Relaxed point defects in Ca2CuZn2As3 (P63/mmc)

Each is one defect in a periodic cell, named by the atoms that it adds and removes. Nearby atoms may have rearranged, and its site needn't be the most stable one. Unless it was free, the lattice is the bulk crystal's, which may come from another functional.

Cu in place of one As atom (As41Ca28Cu15Zn28, charge -2), relaxed in r2SCAN:
112
Lattice="8.3068 7.1939 0 10.3835 -3.597 0 2.0767 3.597 -21.8726" pbc="T T T"
Zn 8.294 4.8 -20.958
Zn 14.487 8.298 -20.978
Zn 10.457 1.481 -20.887
Zn 12.288 4.574 -20.914
Zn 16.636 4.821 -20.946
Zn 10.372 8.439 -20.948
Zn 3.986 4.917 -20.703
As 8.221 2.375 -20.227
As 14.471 5.887 -20.242
As 6.272 6.021 -20.239
As 10.343 6.032 -20.235
As 18.699 6.138 -20.239
As 12.483 9.574 -20.245
Cu 12.451 2.399 -19.807
Ca 12.505 -0.081 -18.407
Ca 6.188 3.614 -18.408
Ca 14.621 3.582 -18.406
Ca 10.258 3.656 -18.424
Ca 8.303 7.224 -18.415
Ca 12.452 7.165 -18.42
Ca 16.6 7.203 -18.41
Cu 12.409 2.413 -17.135
As 6.223 1.194 -16.41
As 10.365 1.203 -16.376
Cu 4.148 2.398 -16.401
Cu 8.28 2.403 -16.41
As 4.147 4.791 -16.361
As 8.301 4.803 -16.395
As 12.454 4.792 -16.382
As 16.616 4.791 -16.41
Cu 6.215 5.985 -16.396
Cu 10.377 6.004 -16.413
Cu 14.515 5.996 -16.433
Cu 18.669 6.011 -16.424
As 10.379 8.391 -16.397
Ca 8.302 0.001 -14.452
Ca 12.449 0.068 -14.507
Ca 10.44 3.56 -14.512
Ca 14.47 3.567 -14.508
Ca 6.221 3.596 -14.436
Ca 8.3 7.195 -14.448
Ca 12.453 7.186 -14.444
As 4.145 2.397 -12.618
As 8.313 2.4 -12.621
As 12.462 2.395 -12.605
As 6.226 5.997 -12.619
As 10.384 5.986 -12.62
As 14.539 5.988 -12.62
As 18.695 5.993 -12.621
Zn 6.24 1.196 -11.88
Zn 10.396 1.191 -11.877
Zn 14.547 1.194 -11.87
Zn 8.319 4.794 -11.877
Zn 12.473 4.79 -11.873
Zn 16.626 4.792 -11.878
Zn 10.391 8.386 -11.879
Zn 10.379 -1.202 -10.027
Zn 4.144 2.39 -10.032
Zn 8.297 2.403 -10.035
Zn 12.45 2.396 -10.011
Zn 6.226 5.996 -10.032
Zn 10.376 6 -10.032
Zn 14.527 5.998 -10.027
As 2.08 1.197 -9.261
As 6.236 1.198 -9.264
As 10.384 1.196 -9.265
As 14.542 1.194 -9.263
As 8.312 4.795 -9.262
As 12.463 4.794 -9.263
As 16.616 4.795 -9.262
Ca 8.32 -0.003 -7.437
Ca 12.475 -0.005 -7.433
Ca 6.243 3.593 -7.437
Ca 10.397 3.595 -7.435
Ca 14.552 3.592 -7.434
Ca 8.324 7.19 -7.433
Ca 12.472 7.191 -7.431
As 10.395 -1.201 -5.496
Cu 6.256 1.189 -5.451
As 4.169 2.399 -5.476
As 8.318 2.396 -5.472
As 12.474 2.395 -5.47
As 16.624 2.397 -5.46
Cu 16.638 4.787 -5.453
As 10.395 5.989 -5.476
As 14.549 5.992 -5.469
Cu 2.104 1.19 -5.442
Cu 10.409 1.192 -5.448
Cu 14.559 1.191 -5.446
Cu 8.329 4.789 -5.447
Cu 12.485 4.784 -5.447
Ca 4.168 -0.001 -3.455
Ca 8.348 -0.02 -3.454
Ca 6.247 3.591 -3.452
Ca 10.394 3.581 -3.456
Ca 12.461 -0.022 -3.449
Ca 14.572 3.593 -3.448
Ca 8.334 7.222 -3.447
As 2.086 1.204 -1.734
As 6.253 1.183 -1.684
As 10.397 1.15 -1.677
As 14.556 1.187 -1.677
As 8.319 4.805 -1.682
As 12.467 4.777 -1.701
As 8.368 -2.37 -1.648
Zn 6.238 -1.234 -0.938
Zn 4.118 2.35 -0.923
Zn 8.342 2.403 -0.939
Zn 12.431 2.367 -0.941
Zn 16.604 2.441 -0.933
Zn 10.399 6.056 -0.929
Zn 10.467 -1.238 -0.478

Cu in place of one As atom (As41Ca28Cu15Zn28, charge -4), relaxed in r2SCAN:
112
Lattice="8.3068 7.1939 0 10.3835 -3.597 0 2.0767 3.597 -21.8726" pbc="T T T"
Zn 16.634 4.733 -20.943
Zn 8.324 4.814 -20.945
Zn 10.341 8.403 -20.927
Zn 14.541 8.39 -20.945
Zn 10.542 1.327 -20.671
Zn 12.489 4.562 -20.708
Zn 3.935 4.886 -20.697
As 6.238 5.94 -20.25
As 10.38 6.036 -20.26
As 14.595 6.025 -20.256
As 12.451 9.529 -20.253
As 8.233 2.425 -20.234
As 18.635 5.959 -20.239
Cu 12.442 2.401 -19.785
Ca 12.432 -0.042 -18.502
Ca 6.165 3.6 -18.466
Ca 10.33 3.624 -18.517
Ca 14.573 3.617 -18.505
Ca 12.46 7.149 -18.477
Ca 8.288 7.185 -18.486
Ca 16.628 7.223 -18.465
Cu 12.441 2.406 -17.05
Cu 4.131 2.398 -16.45
Cu 8.284 2.4 -16.461
Cu 10.373 5.996 -16.459
Cu 14.514 6.001 -16.465
Cu 18.663 6.006 -16.465
As 6.219 1.196 -16.424
As 10.37 1.202 -16.365
As 4.145 4.787 -16.369
As 8.301 4.792 -16.412
As 12.454 4.799 -16.361
As 16.608 4.787 -16.418
Cu 6.21 5.982 -16.442
As 10.371 8.387 -16.413
Ca 12.447 0.062 -14.552
Ca 10.435 3.56 -14.557
Ca 14.471 3.565 -14.554
Ca 8.298 -0.002 -14.498
Ca 6.22 3.595 -14.487
Ca 8.296 7.19 -14.502
Ca 12.447 7.192 -14.487
As 4.144 2.396 -12.623
As 8.308 2.4 -12.629
As 12.457 2.393 -12.618
As 6.224 5.995 -12.627
As 10.379 5.988 -12.627
As 14.536 5.987 -12.627
As 18.689 5.99 -12.629
Zn 6.24 1.195 -11.885
Zn 10.39 1.19 -11.891
Zn 14.545 1.195 -11.884
Zn 8.315 4.794 -11.887
Zn 12.468 4.79 -11.888
Zn 16.623 4.79 -11.886
Zn 10.386 8.387 -11.888
Zn 10.376 -1.203 -10.037
Zn 4.143 2.389 -10.039
Zn 8.294 2.404 -10.043
Zn 12.448 2.398 -10.027
Zn 6.226 5.996 -10.04
Zn 10.373 6.004 -10.041
Zn 14.526 5.998 -10.037
As 2.078 1.2 -9.261
As 6.235 1.198 -9.262
As 10.382 1.198 -9.27
As 14.54 1.195 -9.268
As 8.311 4.796 -9.264
As 12.46 4.796 -9.268
As 16.615 4.796 -9.262
Ca 8.322 -0.002 -7.414
Ca 12.468 -0.001 -7.413
Ca 6.241 3.595 -7.422
Ca 10.395 3.592 -7.415
Ca 14.55 3.597 -7.417
Ca 8.32 7.193 -7.413
Ca 12.469 7.193 -7.414
As 10.393 -1.2 -5.508
As 4.166 2.4 -5.484
As 8.314 2.399 -5.484
As 12.474 2.399 -5.487
As 16.621 2.394 -5.482
As 10.392 5.991 -5.489
As 14.545 5.995 -5.483
Cu 2.101 1.191 -5.416
Cu 6.255 1.19 -5.435
Cu 10.407 1.197 -5.407
Cu 14.555 1.191 -5.432
Cu 8.327 4.791 -5.431
Cu 12.483 4.788 -5.434
Cu 16.633 4.787 -5.422
Ca 4.163 0.001 -3.416
Ca 8.359 -0.03 -3.409
Ca 12.448 -0.018 -3.415
Ca 6.247 3.59 -3.42
Ca 10.398 3.586 -3.412
Ca 14.573 3.595 -3.405
Ca 8.318 7.22 -3.415
As 8.365 -2.381 -1.689
As 2.053 1.208 -1.73
As 6.253 1.186 -1.689
As 10.397 1.158 -1.714
As 14.539 1.181 -1.689
As 8.308 4.804 -1.692
As 12.474 4.795 -1.703
Zn 6.287 -1.251 -0.911
Zn 4.097 2.331 -0.923
Zn 8.378 2.381 -0.927
Zn 12.398 2.375 -0.918
Zn 16.591 2.46 -0.914
Zn 10.391 6.057 -0.921
Zn 10.379 -1.199 -0.371

Cu in place of one As atom (As41Ca28Cu15Zn28, charge -1, atomic moments summing to 0.4 μB), relaxed in r2SCAN:
112
Lattice="8.3068 7.1939 0 10.3835 -3.597 0 2.0767 3.597 -21.8726" pbc="T T T"
Zn 10.433 1.416 -20.973
Zn 12.319 4.628 -20.972
Zn 8.326 4.787 -20.953
Zn 16.657 4.814 -20.95
Zn 14.509 8.282 -20.975
Zn 10.393 8.435 -20.943
Zn 4.076 4.861 -20.676
As 8.255 2.359 -20.225
As 14.489 5.863 -20.241
As 6.32 6.022 -20.205
As 10.371 6.02 -20.227
As 18.723 6.133 -20.24
As 12.51 9.54 -20.207
Cu 12.492 2.374 -20.053
Ca 12.526 -0.024 -18.401
Ca 14.586 3.537 -18.404
Ca 6.224 3.599 -18.403
Ca 10.342 3.609 -18.424
Ca 8.328 7.222 -18.407
Ca 12.47 7.158 -18.415
Ca 16.608 7.183 -18.415
Cu 12.451 2.395 -16.685
As 6.24 1.185 -16.413
As 10.383 1.189 -16.408
Cu 4.16 2.389 -16.409
Cu 8.298 2.396 -16.42
As 4.172 4.779 -16.364
As 8.318 4.791 -16.413
As 12.468 4.787 -16.411
As 16.625 4.785 -16.417
Cu 6.232 5.987 -16.408
Cu 10.385 5.995 -16.419
Cu 14.531 5.986 -16.432
Cu 18.687 5.998 -16.425
As 10.396 8.386 -16.407
Ca 12.461 0.027 -14.467
Ca 10.415 3.573 -14.472
Ca 14.512 3.577 -14.467
Ca 8.307 -0.009 -14.447
Ca 6.237 3.589 -14.435
Ca 8.31 7.19 -14.446
Ca 12.464 7.186 -14.443
As 4.155 2.394 -12.622
As 8.319 2.395 -12.623
As 12.467 2.393 -12.608
As 6.235 5.99 -12.622
As 10.392 5.985 -12.624
As 14.544 5.987 -12.621
As 18.699 5.989 -12.624
Zn 6.244 1.194 -11.876
Zn 10.401 1.187 -11.87
Zn 14.552 1.19 -11.866
Zn 8.326 4.792 -11.872
Zn 12.478 4.789 -11.865
Zn 16.631 4.788 -11.874
Zn 10.397 8.385 -11.875
Zn 10.378 -1.2 -10.023
Zn 4.143 2.39 -10.027
Zn 8.298 2.402 -10.029
Zn 12.45 2.397 -10.013
Zn 6.223 5.994 -10.028
Zn 10.382 5.999 -10.027
Zn 14.525 5.998 -10.019
As 2.077 1.196 -9.264
As 6.234 1.199 -9.268
As 10.383 1.197 -9.265
As 14.539 1.193 -9.263
As 8.312 4.798 -9.266
As 12.463 4.794 -9.261
As 16.615 4.795 -9.268
Ca 8.311 -0.002 -7.44
Ca 12.466 0 -7.438
Ca 6.237 3.597 -7.441
Ca 10.39 3.596 -7.438
Ca 14.547 3.596 -7.437
Ca 8.311 7.194 -7.439
Ca 12.468 7.195 -7.436
As 10.382 -1.194 -5.485
Cu 2.087 1.198 -5.459
Cu 6.24 1.196 -5.456
Cu 10.394 1.198 -5.45
Cu 14.547 1.195 -5.453
As 4.152 2.402 -5.466
As 8.302 2.403 -5.474
As 12.459 2.401 -5.467
As 16.612 2.403 -5.462
Cu 8.316 4.795 -5.456
Cu 12.47 4.793 -5.455
Cu 16.624 4.793 -5.451
As 10.381 6 -5.468
As 14.531 6 -5.467
Ca 4.129 0.019 -3.451
Ca 8.307 0.002 -3.483
Ca 12.451 -0.02 -3.457
Ca 6.228 3.602 -3.462
Ca 10.372 3.609 -3.478
Ca 14.532 3.596 -3.471
Ca 8.325 7.224 -3.458
As 8.317 -2.362 -1.694
As 6.217 1.2 -1.679
As 10.359 1.189 -1.709
As 14.533 1.198 -1.674
As 8.3 4.821 -1.675
As 12.436 4.796 -1.69
As 2.034 1.229 -1.633
Zn 6.202 -1.21 -0.944
Zn 4.101 2.374 -0.884
Zn 8.298 2.423 -0.94
Zn 12.413 2.382 -0.942
Zn 16.59 2.447 -0.938
Zn 10.373 6.057 -0.887
Zn 10.353 -1.167 -0.672

Cu in place of one As atom (As41Ca28Cu15Zn28, charge -3, atomic moments summing to 0.5 μB), relaxed in r2SCAN:
112
Lattice="8.3068 7.1939 0 10.3835 -3.597 0 2.0767 3.597 -21.8726" pbc="T T T"
Zn 8.325 4.798 -20.954
Zn 14.521 8.343 -20.966
Zn 16.634 4.772 -20.942
Zn 10.366 8.416 -20.94
Zn 10.503 1.369 -20.769
Zn 12.408 4.574 -20.793
Zn 3.966 4.904 -20.71
As 12.471 9.55 -20.252
As 8.24 2.391 -20.235
As 6.266 5.976 -20.246
As 10.372 6.031 -20.247
As 14.537 5.962 -20.246
As 18.667 6.029 -20.238
Cu 12.445 2.394 -19.804
Ca 12.466 -0.056 -18.465
Ca 10.301 3.635 -18.47
Ca 14.583 3.593 -18.466
Ca 8.297 7.2 -18.451
Ca 6.178 3.603 -18.441
Ca 12.455 7.162 -18.447
Ca 16.611 7.206 -18.438
Cu 12.428 2.404 -17.071
Cu 14.513 5.997 -16.455
Cu 18.664 6.005 -16.452
As 6.219 1.194 -16.422
As 10.366 1.198 -16.375
Cu 4.137 2.397 -16.429
Cu 8.281 2.398 -16.439
As 4.147 4.786 -16.372
As 8.301 4.794 -16.41
As 12.453 4.794 -16.378
As 16.609 4.785 -16.422
Cu 6.212 5.981 -16.425
Cu 10.374 5.999 -16.44
As 10.373 8.389 -16.411
Ca 8.3 -0.004 -14.478
Ca 12.447 0.064 -14.534
Ca 6.22 3.593 -14.466
Ca 10.438 3.557 -14.538
Ca 14.468 3.563 -14.536
Ca 8.297 7.191 -14.479
Ca 12.449 7.186 -14.469
As 4.143 2.395 -12.624
As 8.311 2.399 -12.627
As 12.458 2.392 -12.615
As 6.223 5.994 -12.627
As 10.379 5.985 -12.628
As 14.536 5.986 -12.627
As 18.691 5.99 -12.628
Zn 6.24 1.195 -11.884
Zn 10.391 1.189 -11.885
Zn 14.544 1.193 -11.88
Zn 8.314 4.793 -11.884
Zn 12.468 4.787 -11.884
Zn 16.624 4.788 -11.885
Zn 10.387 8.385 -11.885
Zn 10.377 -1.203 -10.035
Zn 4.143 2.389 -10.038
Zn 8.295 2.403 -10.041
Zn 12.448 2.397 -10.024
Zn 6.225 5.995 -10.039
Zn 10.373 6.002 -10.041
Zn 14.525 5.998 -10.036
As 2.078 1.198 -9.262
As 6.234 1.197 -9.264
As 10.383 1.197 -9.269
As 14.54 1.194 -9.267
As 8.311 4.796 -9.264
As 12.46 4.795 -9.268
As 16.614 4.795 -9.263
Ca 8.32 -0.002 -7.427
Ca 12.47 -0.002 -7.425
Ca 6.24 3.594 -7.43
Ca 10.395 3.593 -7.426
Ca 14.548 3.594 -7.427
Ca 8.321 7.191 -7.425
Ca 12.469 7.192 -7.423
As 10.392 -1.2 -5.499
As 4.166 2.4 -5.478
As 8.315 2.398 -5.476
As 12.472 2.398 -5.476
As 16.621 2.395 -5.469
As 10.392 5.99 -5.479
As 14.547 5.994 -5.472
Cu 2.101 1.19 -5.428
Cu 6.255 1.19 -5.439
Cu 10.407 1.195 -5.425
Cu 14.555 1.191 -5.437
Cu 8.327 4.79 -5.438
Cu 12.483 4.787 -5.437
Cu 16.635 4.787 -5.44
Ca 4.162 0.003 -3.434
Ca 8.355 -0.026 -3.429
Ca 12.452 -0.021 -3.43
Ca 6.245 3.59 -3.436
Ca 10.395 3.583 -3.434
Ca 14.573 3.595 -3.426
Ca 8.325 7.222 -3.43
As 8.365 -2.378 -1.66
As 2.062 1.208 -1.728
As 6.255 1.187 -1.687
As 10.398 1.157 -1.692
As 14.542 1.182 -1.682
As 8.313 4.804 -1.688
As 12.469 4.79 -1.705
Zn 6.266 -1.242 -0.93
Zn 4.105 2.338 -0.922
Zn 8.366 2.391 -0.933
Zn 12.413 2.377 -0.932
Zn 16.595 2.446 -0.927
Zn 10.393 6.059 -0.927
Zn 10.406 -1.202 -0.42

Zn in place of one As atom (As41Ca28Cu14Zn29, charge +1), relaxed in r2SCAN:
112
Lattice="8.3068 7.1939 0 10.3835 -3.597 0 2.0767 3.597 -21.8726" pbc="T T T"
Zn 10.389 1.282 -21.104
Zn 12.41 4.762 -21.098
Zn 8.383 4.753 -20.973
Zn 16.701 4.786 -20.985
Zn 14.575 8.262 -20.989
Zn 10.438 8.402 -20.982
Zn 4.37 4.705 -20.645
Zn 12.689 2.267 -20.415
As 8.336 2.328 -20.225
As 14.551 5.83 -20.239
As 6.418 6.007 -20.156
As 10.44 5.971 -20.223
As 18.784 6.085 -20.239
As 12.569 9.47 -20.162
Ca 10.398 3.577 -18.388
Ca 12.535 7.112 -18.37
Ca 16.671 7.146 -18.388
Ca 8.409 7.187 -18.358
Ca 12.593 -0.096 -18.344
Ca 6.321 3.541 -18.342
Ca 14.688 3.517 -18.344
As 10.457 1.163 -16.458
Cu 12.517 2.354 -16.476
As 12.525 4.734 -16.454
As 6.301 1.147 -16.399
Cu 4.22 2.355 -16.383
Cu 8.365 2.354 -16.391
As 4.228 4.749 -16.376
As 8.38 4.752 -16.407
As 16.685 4.759 -16.398
Cu 14.588 5.949 -16.397
Cu 6.295 5.955 -16.382
Cu 10.445 5.955 -16.393
Cu 18.748 5.968 -16.393
As 10.455 8.349 -16.392
Ca 8.348 -0.035 -14.409
Ca 12.511 -0.02 -14.408
Ca 6.279 3.564 -14.398
Ca 10.436 3.56 -14.412
Ca 14.577 3.558 -14.41
Ca 8.353 7.164 -14.403
Ca 12.508 7.164 -14.406
As 4.196 2.374 -12.613
As 8.349 2.372 -12.617
As 12.501 2.376 -12.607
As 6.271 5.974 -12.612
As 10.422 5.965 -12.617
As 14.573 5.968 -12.618
As 18.733 5.973 -12.618
Zn 6.278 1.17 -11.866
Zn 10.428 1.176 -11.855
Zn 14.586 1.175 -11.855
Zn 8.352 4.768 -11.859
Zn 12.507 4.776 -11.855
Zn 16.658 4.778 -11.864
Zn 10.434 8.367 -11.869
Zn 10.35 -1.19 -10.017
Zn 4.121 2.409 -10.017
Zn 8.274 2.405 -10.015
Zn 12.431 2.408 -10.012
Zn 6.2 6.009 -10.018
Zn 10.348 6.008 -10.017
Zn 14.507 6.004 -10.012
As 2.049 1.211 -9.271
As 6.204 1.208 -9.271
As 10.36 1.208 -9.266
As 14.512 1.21 -9.262
As 8.28 4.805 -9.267
As 12.432 4.808 -9.264
As 16.588 4.808 -9.27
Ca 8.273 0.014 -7.462
Ca 12.424 0.019 -7.459
Ca 6.197 3.618 -7.465
Ca 10.349 3.607 -7.466
Ca 14.51 3.615 -7.462
Ca 8.265 7.217 -7.459
Ca 12.427 7.215 -7.468
As 10.33 -1.173 -5.461
Cu 2.031 1.226 -5.465
Cu 6.18 1.227 -5.492
Cu 10.339 1.219 -5.464
Cu 14.492 1.217 -5.478
As 8.248 2.432 -5.491
As 12.401 2.422 -5.475
As 16.559 2.426 -5.471
Cu 8.264 4.827 -5.486
Cu 12.411 4.82 -5.493
Cu 16.567 4.818 -5.456
As 10.329 6.037 -5.454
As 14.472 6.027 -5.48
As 4.091 2.423 -5.447
Ca 4.076 0.039 -3.484
Ca 12.402 0.016 -3.484
Ca 8.205 0.054 -3.55
Ca 6.17 3.631 -3.504
Ca 14.429 3.613 -3.536
Ca 10.307 3.668 -3.541
Ca 8.258 7.239 -3.485
As 8.162 -2.355 -1.78
As 10.266 1.289 -1.771
As 6.118 1.236 -1.678
As 14.474 1.236 -1.689
As 8.235 4.848 -1.686
As 12.348 4.831 -1.682
As 1.855 1.326 -1.359
Zn 6.1 -1.167 -0.955
Zn 10.076 -1.035 -0.978
Zn 8.185 2.462 -0.952
Zn 4.048 2.449 -0.864
Zn 12.378 2.412 -0.948
Zn 16.541 2.449 -0.95
Zn 10.286 6.059 -0.871

Zn in place of one As atom (As41Ca28Cu14Zn29, charge +3), relaxed in r2SCAN:
112
Lattice="8.3068 7.1939 0 10.3835 -3.597 0 2.0767 3.597 -21.8726" pbc="T T T"
Zn 16.624 4.798 -20.951
Zn 14.548 8.38 -20.954
Zn 10.395 1.202 -20.926
Zn 4.167 4.791 -20.925
Zn 8.321 4.791 -20.949
Zn 12.468 4.803 -20.949
Zn 10.389 8.387 -20.925
As 8.299 2.394 -20.213
As 12.465 2.409 -20.198
As 6.237 6.002 -20.207
As 10.386 5.99 -20.204
As 14.539 5.992 -20.216
As 18.686 5.995 -20.199
As 12.466 9.584 -20.202
Ca 12.454 0.002 -18.403
Ca 6.225 3.599 -18.404
Ca 10.373 3.597 -18.402
Ca 14.534 3.601 -18.402
Ca 8.3 7.195 -18.4
Ca 12.457 7.19 -18.401
Ca 16.604 7.195 -18.401
As 6.222 1.202 -16.4
As 10.376 1.202 -16.406
Cu 4.144 2.398 -16.405
Cu 8.297 2.401 -16.401
Cu 12.451 2.4 -16.407
As 4.145 4.798 -16.407
As 8.299 4.799 -16.401
As 12.452 4.799 -16.403
As 16.606 4.798 -16.4
Cu 6.22 5.994 -16.402
Cu 10.375 5.994 -16.401
Cu 14.526 5.996 -16.401
Cu 18.681 5.996 -16.401
As 10.376 8.395 -16.403
Ca 8.295 0 -14.404
Ca 12.456 0.006 -14.405
Ca 6.222 3.595 -14.404
Ca 10.382 3.594 -14.403
Ca 14.526 3.598 -14.403
Ca 8.299 7.194 -14.404
Ca 12.456 7.196 -14.401
As 4.153 2.403 -12.599
As 8.314 2.395 -12.604
As 12.462 2.397 -12.591
As 6.224 5.992 -12.609
As 10.392 5.988 -12.606
As 14.528 5.99 -12.596
As 18.69 6.001 -12.614
Zn 6.242 1.196 -11.873
Zn 10.399 1.197 -11.86
Zn 14.542 1.2 -11.858
Zn 8.317 4.797 -11.886
Zn 16.625 4.796 -11.882
Zn 10.387 8.39 -11.884
Zn 12.473 4.783 -11.848
Zn 10.392 -1.184 -10.042
Zn 4.144 2.401 -10.027
Zn 8.305 2.394 -10.033
Zn 12.452 2.395 -10.009
Zn 6.207 6.002 -10.042
Zn 10.39 5.972 -10.038
Zn 14.525 5.994 -10.018
As 2.078 1.177 -9.292
As 6.233 1.199 -9.272
As 8.291 4.803 -9.295
As 16.636 4.807 -9.291
As 10.398 1.206 -9.23
As 14.527 1.205 -9.228
As 12.467 4.774 -9.215
Ca 12.472 -0.104 -7.521
Ca 8.307 0 -7.513
Ca 6.238 3.589 -7.514
Ca 10.292 3.644 -7.524
Ca 14.645 3.644 -7.518
Ca 8.318 7.188 -7.514
Ca 12.467 7.199 -7.512
As 10.426 -1.184 -5.469
Cu 2.086 1.178 -5.47
Cu 6.205 1.178 -5.469
Cu 10.344 1.193 -5.468
Cu 14.574 1.191 -5.467
As 4.137 2.386 -5.468
As 8.299 2.382 -5.469
Zn 12.474 2.399 -5.47
As 16.623 2.448 -5.468
Cu 8.274 4.792 -5.469
Cu 16.66 4.832 -5.469
Cu 12.458 4.852 -5.469
As 10.373 5.976 -5.468
As 14.557 5.967 -5.468
Ca 12.472 -0.104 -3.417
Ca 4.158 0.005 -3.425
Ca 8.308 -0.002 -3.427
Ca 6.238 3.591 -3.423
Ca 10.291 3.648 -3.415
Ca 14.643 3.644 -3.419
Ca 8.318 7.189 -3.424
As 6.231 1.198 -1.668
As 10.399 1.208 -1.708
As 14.526 1.206 -1.707
As 12.461 4.781 -1.717
As 8.331 -2.387 -1.646
As 2.08 1.181 -1.644
As 8.289 4.801 -1.644
Zn 6.221 -1.203 -0.921
Zn 10.392 -1.179 -0.896
Zn 4.147 2.402 -0.906
Zn 8.306 2.392 -0.909
Zn 12.448 2.401 -0.924
Zn 16.592 2.405 -0.897
Zn 10.381 5.978 -0.899

Zn in place of one As atom (As41Ca28Cu14Zn29, charge -1), relaxed in r2SCAN:
112
Lattice="8.3068 7.1939 0 10.3835 -3.597 0 2.0767 3.597 -21.8726" pbc="T T T"
Zn 12.316 4.659 -20.97
Zn 8.297 4.796 -20.978
Zn 16.634 4.812 -20.964
Zn 14.488 8.305 -20.986
Zn 10.379 8.435 -20.972
Zn 10.389 1.402 -20.933
Zn 4.037 4.905 -20.774
As 8.22 2.377 -20.223
As 14.479 5.889 -20.234
As 6.279 6.017 -20.232
As 10.344 6.026 -20.233
As 18.703 6.114 -20.233
As 12.481 9.579 -20.238
Zn 12.459 2.388 -19.814
Ca 12.513 -0.136 -18.368
Ca 6.193 3.607 -18.392
Ca 14.674 3.596 -18.368
Ca 10.228 3.665 -18.403
Ca 8.308 7.215 -18.395
Ca 12.456 7.164 -18.405
Ca 16.607 7.2 -18.393
Cu 12.414 2.409 -17.103
As 6.226 1.19 -16.4
As 10.371 1.199 -16.387
Cu 4.153 2.393 -16.382
Cu 8.283 2.399 -16.396
As 4.145 4.79 -16.373
As 8.299 4.8 -16.387
As 12.457 4.786 -16.402
As 16.623 4.793 -16.397
Cu 6.218 5.984 -16.378
Cu 10.38 5.994 -16.399
Cu 14.519 5.994 -16.417
Cu 18.678 6.005 -16.402
As 10.384 8.379 -16.384
Ca 12.452 0.066 -14.482
Ca 10.44 3.557 -14.488
Ca 14.473 3.567 -14.483
Ca 8.305 0.001 -14.43
Ca 6.22 3.595 -14.417
Ca 8.303 7.192 -14.422
Ca 12.456 7.181 -14.423
As 4.145 2.397 -12.618
As 8.315 2.4 -12.62
As 12.463 2.395 -12.6
As 6.226 5.995 -12.618
As 10.386 5.983 -12.616
As 14.54 5.986 -12.618
As 18.697 5.992 -12.619
Zn 6.24 1.196 -11.877
Zn 10.395 1.19 -11.869
Zn 14.548 1.193 -11.862
Zn 8.319 4.793 -11.872
Zn 12.475 4.79 -11.862
Zn 16.627 4.791 -11.873
Zn 10.392 8.385 -11.874
Zn 10.38 -1.201 -10.023
Zn 4.143 2.39 -10.028
Zn 8.297 2.403 -10.031
Zn 12.45 2.395 -10.005
Zn 6.226 5.995 -10.028
Zn 10.378 5.999 -10.024
Zn 14.526 5.997 -10.021
As 2.08 1.197 -9.262
As 6.235 1.198 -9.267
As 10.383 1.197 -9.264
As 14.543 1.194 -9.262
As 8.312 4.796 -9.263
As 12.463 4.794 -9.259
As 16.617 4.795 -9.264
Ca 8.317 -0.003 -7.445
Ca 12.473 -0.003 -7.443
Ca 6.243 3.593 -7.444
Ca 10.395 3.596 -7.442
Ca 14.552 3.594 -7.442
Ca 8.32 7.191 -7.443
Ca 12.474 7.193 -7.44
As 10.392 -1.198 -5.488
Cu 2.099 1.194 -5.46
Cu 6.253 1.192 -5.458
Cu 10.406 1.195 -5.459
Cu 14.557 1.193 -5.457
As 4.165 2.401 -5.473
As 8.315 2.399 -5.47
As 12.47 2.397 -5.467
As 16.623 2.4 -5.458
Cu 8.327 4.792 -5.457
Cu 12.482 4.787 -5.457
Cu 16.636 4.789 -5.46
As 10.393 5.994 -5.472
As 14.547 5.994 -5.465
Ca 4.158 0.005 -3.471
Ca 8.335 -0.014 -3.475
Ca 12.463 -0.019 -3.467
Ca 6.243 3.596 -3.473
Ca 10.39 3.592 -3.479
Ca 14.561 3.596 -3.469
Ca 8.333 7.223 -3.464
As 2.082 1.211 -1.703
As 6.243 1.187 -1.693
As 10.388 1.162 -1.682
As 14.554 1.196 -1.681
As 8.318 4.807 -1.689
As 12.463 4.779 -1.697
As 8.361 -2.363 -1.644
Zn 8.316 2.409 -0.95
Zn 6.223 -1.219 -0.947
Zn 4.128 2.368 -0.929
Zn 12.438 2.373 -0.945
Zn 16.607 2.434 -0.94
Zn 10.395 6.048 -0.933
Zn 10.448 -1.211 -0.552
